Relaxed surfaces of GdPbFeTiO6 (P21)

Miller indices refer to the conventional cell with roughly a = 5.5 Å, b = 5.6 Å, c = 7.8 Å, beta = 90.1°. A slab's termination, or an adsorbate's site, needn't be the most stable one. Unless it was free, the lattice is the bulk crystal's, which may come from another functional.

A (001) slab (8 Fe, 8 Gd, 48 O, 8 Pb and 8 Ti atoms), relaxed in r2SCAN with the first 36 atoms held:
80
Lattice="5.5443 0 0 0 10.9744 0 0 0 29.2659" pbc="T T F"
Ti 2.861 1.353 11.692
Fe 0.107 4.148 11.691
Ti 2.861 6.84 11.692
Fe 0.107 9.636 11.691
O 1.13 0.301 11.814
O 3.879 5.26 11.813
O 1.13 5.789 11.814
O 3.879 10.747 11.813
O 2.729 1.616 13.63
O 2.729 7.104 13.63
Pb 0.105 1.366 13.665
O 5.501 3.903 13.725
Pb 2.877 4.153 13.69
Pb 0.105 6.853 13.665
O 5.501 9.39 13.725
Pb 2.877 9.64 13.69
O 1.107 0.259 15.542
O 3.902 5.218 15.541
O 1.107 5.746 15.542
O 3.902 10.705 15.541
Fe 2.88 1.37 15.664
Ti 0.088 4.166 15.663
Fe 2.88 6.858 15.664
Ti 0.088 9.653 15.663
O 4.358 2.591 16.101
O 1.541 2.983 16.079
O 4.358 8.078 16.101
O 1.541 8.47 16.079
O 2.635 0.924 17.619
Gd 0.316 1.431 17.601
Gd 3.088 4.098 17.605
O 5.407 4.605 17.588
O 2.635 6.411 17.619
Gd 0.316 6.919 17.601
Gd 3.088 9.585 17.605
O 5.407 10.092 17.588
O 1.172 0.237 7.638
O 3.968 5.207 7.621
O 1.172 5.724 7.638
O 3.968 10.695 7.621
Fe 2.923 1.266 7.915
Ti 0.104 4.31 7.931
Fe 2.923 6.752 7.915
Ti 0.104 9.799 7.931
O 1.484 2.962 8.243
O 1.483 8.45 8.242
O 4.299 2.585 8.263
O 4.298 8.071 8.263
Gd 0.306 1.506 9.674
Gd 3.048 4.033 9.661
O 5.429 4.639 9.727
Gd 0.306 6.994 9.674
Gd 3.048 9.52 9.661
O 5.429 10.126 9.727
O 2.641 0.877 9.769
O 2.64 6.364 9.769
O 4.296 2.551 11.246
O 1.568 2.926 11.224
O 4.296 8.039 11.246
O 1.568 8.413 11.224
O 1.638 2.975 19.044
O 1.638 8.462 19.044
O 4.359 2.48 19.068
O 4.359 7.967 19.069
Ti 2.815 1.41 19.538
Fe 0.051 4.144 19.537
Ti 2.815 6.897 19.538
Fe 0.051 9.631 19.537
O 0.986 0.451 19.799
O 3.701 5.153 19.791
O 0.986 5.938 19.799
O 3.702 10.641 19.791
O 3.005 1.924 21.348
O 3.005 7.411 21.348
O 0.291 3.618 21.366
O 0.291 9.105 21.366
Pb 5.386 1.44 21.595
Pb 2.56 4.125 21.622
Pb 5.386 6.927 21.595
Pb 2.56 9.612 21.622

A (001) slab (8 Fe, 8 Gd, 48 O, 8 Pb and 8 Ti atoms), relaxed in r2SCAN:
80
Lattice="5.5443 0 0 0 10.9744 0 0 0 31.1075" pbc="T T F"
Pb 0.425 1.635 6.999
Pb 2.589 10.043 7.67
O 2.472 1.318 7.798
O 0.153 3.573 7.844
O 0.444 10.421 8.317
Ti 0.089 4.171 9.499
O 3.954 5.203 9.638
O 1.134 5.722 9.559
O 3.515 10.554 9.566
Fe 2.894 1.518 9.68
Fe 2.8 6.637 9.805
Ti 5.414 9.461 9.771
O 4.212 8.031 10.086
O 1.397 8.426 10.115
O 4.361 2.551 10.174
O 1.522 2.88 10.199
O 5.42 10.269 11.421
O 2.51 0.898 11.61
Gd 3.078 4.04 11.588
Gd 0.219 6.781 11.565
Gd 2.897 9.578 11.62
Gd 0.259 1.612 11.708
O 5.412 4.507 11.677
O 2.568 6.35 11.685
O 4.217 8.06 13.079
O 1.462 8.406 13.097
O 4.235 2.535 13.2
O 1.552 2.923 13.221
Ti 2.791 1.325 13.561
Fe 0.071 4.185 13.579
Ti 2.786 6.853 13.589
Fe 0.007 9.62 13.565
O 3.84 10.725 13.629
O 1.075 0.256 13.696
O 3.844 5.311 13.73
O 1.083 5.818 13.725
O 2.683 1.569 15.487
O 2.674 7.145 15.525
Pb 2.775 9.659 15.546
Pb 0.073 1.392 15.554
O 5.456 3.944 15.619
Pb 2.845 4.12 15.552
Pb 0.005 6.828 15.56
O 5.447 9.343 15.582
O 1.071 0.202 17.377
O 3.847 5.257 17.411
O 3.855 10.669 17.381
Fe 2.844 1.328 17.527
Ti 0.019 4.188 17.545
O 1.069 5.761 17.478
Fe 2.78 6.867 17.541
Ti 0.013 9.634 17.518
O 4.325 2.59 17.885
O 1.463 2.978 17.906
O 4.234 8.081 18.01
O 1.445 8.427 18.027
O 2.64 1.006 19.429
Gd 3.032 3.9 19.398
O 5.34 10.138 19.421
Gd 0.306 1.473 19.518
O 5.282 4.614 19.497
Gd 0.125 6.908 19.486
Gd 2.992 9.706 19.541
O 2.648 6.218 19.685
O 4.294 2.632 20.908
O 1.589 2.961 20.933
O 4.169 8.061 20.991
O 1.44 8.456 21.02
Ti 2.642 7.026 21.335
Fe 0.028 9.85 21.301
Fe 0.121 3.995 21.427
O 1.182 0.309 21.469
O 0.742 5.933 21.54
O 3.906 10.765 21.547
Ti 2.862 1.341 21.607
O 3.215 6.067 22.789
O 2.925 1.939 23.262
O 5.244 4.195 23.309
Pb 5.361 6.444 23.436
Pb 3.197 3.878 24.107

A (110) slab (12 Fe, 12 Gd, 72 O, 12 Pb and 12 Ti atoms), relaxed in r2SCAN with the first 40 atoms held:
120
Lattice="11.0623 0 0 -0.0719 11.0726 0 0 0 25.4429" pbc="T T F"
O 10.397 1.507 11.59
O 5.07 2.196 11.612
O 4.83 7.043 11.59
O 10.565 7.732 11.612
Pb 7.452 1.932 11.696
Pb 10.203 4.739 11.726
O 6.977 4.912 11.656
O 2.158 5.115 11.662
Pb 1.885 7.469 11.696
Pb 4.636 10.276 11.726
O 1.41 10.448 11.656
O 7.653 10.652 11.662
Gd 1.796 1.828 11.832
Gd 7.291 7.364 11.832
Gd 4.585 4.631 11.887
Gd 10.08 10.167 11.887
O 3.407 0.523 13.203
O 3.159 3.222 13.158
O 0.519 3.466 13.22
O 8.903 6.059 13.203
O 8.655 8.758 13.158
O 6.015 9.002 13.22
O 8.74 3.316 13.394
O 3.173 8.853 13.394
Fe 4.645 1.944 13.649
Ti 1.897 4.683 13.627
Fe 10.14 7.48 13.649
Ti 7.393 10.22 13.627
O 6.286 0.711 13.719
Fe 10.229 1.931 13.677
Ti 7.429 4.747 13.673
O 0.718 6.247 13.719
Fe 4.662 7.467 13.677
Ti 1.862 10.283 13.673
O 9.194 0.268 13.85
O 0.898 0.9 13.824
O 3.627 5.804 13.85
O 6.393 6.436 13.824
O 5.819 3.717 13.853
O 0.252 9.253 13.853
Pb 9.995 4.577 7.644
Pb 4.428 10.113 7.644
O 7.783 5.18 7.735
O 2.216 10.716 7.735
Pb 7.175 1.645 7.794
O 10.643 2.262 7.776
O 2.223 4.286 7.829
Pb 1.608 7.182 7.794
O 5.075 7.798 7.776
O 7.718 9.822 7.829
O 4.228 2.259 7.875
O 9.723 7.795 7.875
Gd 1.887 1.913 8.112
Gd 4.456 4.541 8.107
Gd 7.382 7.449 8.112
Gd 9.951 10.077 8.107
O 6.295 3.168 9.235
O 0.728 8.705 9.235
O 5.886 0.441 9.339
O 8.705 0.848 9.272
O 0.319 5.978 9.339
O 3.138 6.384 9.272
O 0.318 0.37 9.375
O 5.813 5.906 9.375
Ti 10.23 1.958 9.621
Fe 7.413 4.717 9.631
Ti 4.663 7.494 9.621
Fe 1.846 10.253 9.631
Ti 4.66 1.951 9.739
O 9.157 3.618 9.668
Fe 1.888 4.667 9.735
Ti 10.155 7.488 9.739
O 3.59 9.154 9.668
Fe 7.383 10.204 9.735
O 3.06 1.022 10.006
O 0.937 3.007 9.997
O 3.73 3.732 10.002
O 8.555 6.558 10.006
O 6.432 8.544 9.997
O 9.226 9.268 10.002
O 2.051 4.249 15.519
O 7.76 4.958 15.536
O 7.546 9.786 15.519
O 2.193 10.494 15.536
O 4.236 2.076 15.58
O 10.421 2.255 15.588
O 9.731 7.612 15.58
O 4.854 7.792 15.588
Pb 10.191 4.746 15.707
Pb 4.623 10.282 15.707
Pb 7.401 1.916 15.823
Gd 4.559 4.652 15.847
Pb 1.834 7.452 15.823
Gd 10.055 10.189 15.848
Gd 1.803 1.839 15.854
Gd 7.298 7.376 15.854
O 0.46 0.497 17.206
O 8.87 0.595 17.246
O 6.069 3.334 17.22
O 5.956 6.033 17.206
O 3.303 6.131 17.246
O 0.502 8.871 17.22
O 6.042 0.561 17.319
O 0.475 6.097 17.319
Ti 4.549 1.958 17.416
Ti 10.197 2.037 17.393
Fe 1.87 4.645 17.441
Fe 7.443 4.704 17.427
Ti 10.044 7.494 17.416
Ti 4.63 7.573 17.393
Fe 1.876 10.24 17.427
Fe 7.365 10.181 17.441
O 8.915 3.382 17.579
O 3.348 8.918 17.579
O 3.208 0.724 17.661
O 0.668 3.158 17.666
O 3.458 3.452 17.668
O 8.703 6.26 17.661
O 6.164 8.694 17.666
O 8.953 8.988 17.668

A (001) slab (16 Fe, 16 Gd, 96 O, 16 Pb and 16 Ti atoms), relaxed in r2SCAN:
160
Lattice="5.5443 0 0 0 21.9488 0 0 0 31.1768" pbc="T T F"
Pb 5.29 12.351 7.631
Pb 5.345 17.875 7.63
Pb 2.616 15.093 7.65
Pb 2.633 20.604 7.66
O 3.082 12.941 7.898
O 0.231 14.545 7.911
O 3.08 18.432 7.894
O 0.287 20.042 7.923
O 3.959 10.659 9.43
O 3.757 16.055 9.443
O 0.929 16.827 9.447
O 1.163 0.252 9.499
O 3.983 5.203 9.532
O 1.012 11.298 9.454
O 3.833 21.596 9.456
O 1.182 5.722 9.556
Fe 2.865 12.253 9.661
Ti 0.048 15.094 9.697
Fe 2.848 17.877 9.716
Ti 0.111 20.696 9.664
Fe 2.929 6.733 9.845
Fe 2.866 1.319 9.876
Ti 0.111 4.308 9.868
Ti 0.039 9.734 9.889
O 4.304 2.564 10.185
O 1.501 2.945 10.164
O 4.309 8.087 10.184
O 1.481 8.482 10.162
O 4.413 13.544 10.244
O 1.563 14.025 10.229
O 1.589 19.473 10.244
O 4.401 19.02 10.251
Gd 0.292 1.456 11.62
Gd 3.056 4.016 11.618
O 5.436 4.645 11.65
Gd 0.315 6.988 11.627
Gd 3.027 9.54 11.631
O 5.413 10.14 11.638
O 2.632 11.833 11.635
Gd 3.103 15.045 11.641
O 5.393 15.629 11.643
Gd 0.331 17.919 11.628
O 5.394 21.134 11.64
O 2.647 0.867 11.7
O 2.648 6.349 11.687
Gd 0.349 12.496 11.652
O 2.644 17.345 11.668
Gd 3.117 20.481 11.65
O 1.571 2.938 13.148
O 1.562 8.407 13.133
O 4.297 2.564 13.161
O 4.296 8.03 13.154
O 4.319 13.496 13.196
O 1.593 13.891 13.174
O 4.321 19.014 13.209
O 1.596 19.404 13.194
Ti 2.85 1.332 13.638
Fe 0.1 4.137 13.641
Ti 2.859 6.83 13.628
Ti 2.871 12.315 13.586
Fe 0.115 15.158 13.581
Ti 2.87 17.788 13.596
Fe 0.121 20.621 13.562
O 1.156 0.319 13.748
O 3.907 5.278 13.749
O 1.149 5.78 13.742
Fe 0.082 9.648 13.654
O 3.89 10.722 13.712
O 1.142 11.247 13.731
O 1.159 16.763 13.746
O 3.901 16.24 13.755
O 3.909 21.764 13.781
O 2.749 7.128 15.539
O 2.761 12.555 15.518
O 2.748 18.082 15.547
Pb 0.053 1.299 15.58
O 2.747 1.667 15.554
O 5.521 3.878 15.638
Pb 2.845 4.163 15.6
Pb 0.073 6.843 15.577
O 5.52 9.339 15.623
Pb 2.825 9.707 15.597
Pb 0.108 12.41 15.57
O 5.521 14.873 15.629
Pb 2.887 15.105 15.606
Pb 0.115 17.85 15.571
Pb 2.88 20.545 15.607
O 5.534 20.4 15.659
O 3.921 5.226 17.434
O 1.135 5.728 17.428
O 3.928 10.687 17.429
O 1.137 11.191 17.396
O 3.931 16.191 17.43
O 1.129 16.715 17.422
O 3.914 21.708 17.446
O 1.118 0.284 17.465
Fe 2.854 1.358 17.523
Ti 0.087 4.176 17.549
Fe 2.872 6.869 17.536
Ti 0.078 9.674 17.539
Fe 2.893 12.334 17.615
Ti 0.098 15.167 17.58
Fe 2.887 17.796 17.596
Ti 0.099 20.64 17.59
O 4.334 2.6 18.044
O 1.524 2.976 18.023
O 4.343 8.068 18.029
O 1.525 8.442 18.016
O 4.368 13.55 17.983
O 1.549 13.941 17.968
O 4.365 19.064 18.003
O 1.547 19.458 17.981
O 2.641 0.866 19.539
Gd 0.255 1.466 19.546
Gd 3.087 4.018 19.55
O 5.42 4.657 19.49
O 2.664 6.361 19.527
O 5.419 10.139 19.477
O 2.622 11.821 19.537
Gd 0.345 12.474 19.527
Gd 3.103 15.036 19.549
O 5.416 15.61 19.509
O 2.621 17.325 19.534
Gd 0.331 17.91 19.536
Gd 3.121 20.459 19.525
O 5.404 21.122 19.542
Gd 0.284 6.99 19.559
Gd 3.064 9.55 19.557
O 4.361 13.482 20.933
O 1.629 13.935 20.926
O 4.335 18.93 20.947
O 1.641 19.41 20.932
O 4.253 2.524 21.015
O 1.537 2.919 20.992
O 4.273 8.061 21.013
O 1.532 8.442 20.992
Ti 2.811 1.272 21.288
Fe 0.157 4.273 21.332
Ti 2.883 6.698 21.309
Fe 0.094 9.687 21.301
Ti 2.884 12.259 21.513
Fe 0.076 15.078 21.461
Ti 2.821 17.861 21.48
Fe 0.093 20.702 21.515
O 3.954 5.284 21.621
O 1.211 5.803 21.645
O 1.187 0.347 21.746
O 3.935 10.754 21.678
O 1.061 11.359 21.721
O 3.702 16.128 21.73
O 0.985 16.899 21.734
O 3.784 21.656 21.723
O 3.059 12.912 23.254
O 0.308 14.523 23.283
O 3.003 18.41 23.266
O 0.31 20.014 23.279
Pb 5.405 12.351 23.517
Pb 2.572 15.08 23.547
Pb 5.389 17.862 23.527
Pb 2.518 20.604 23.546
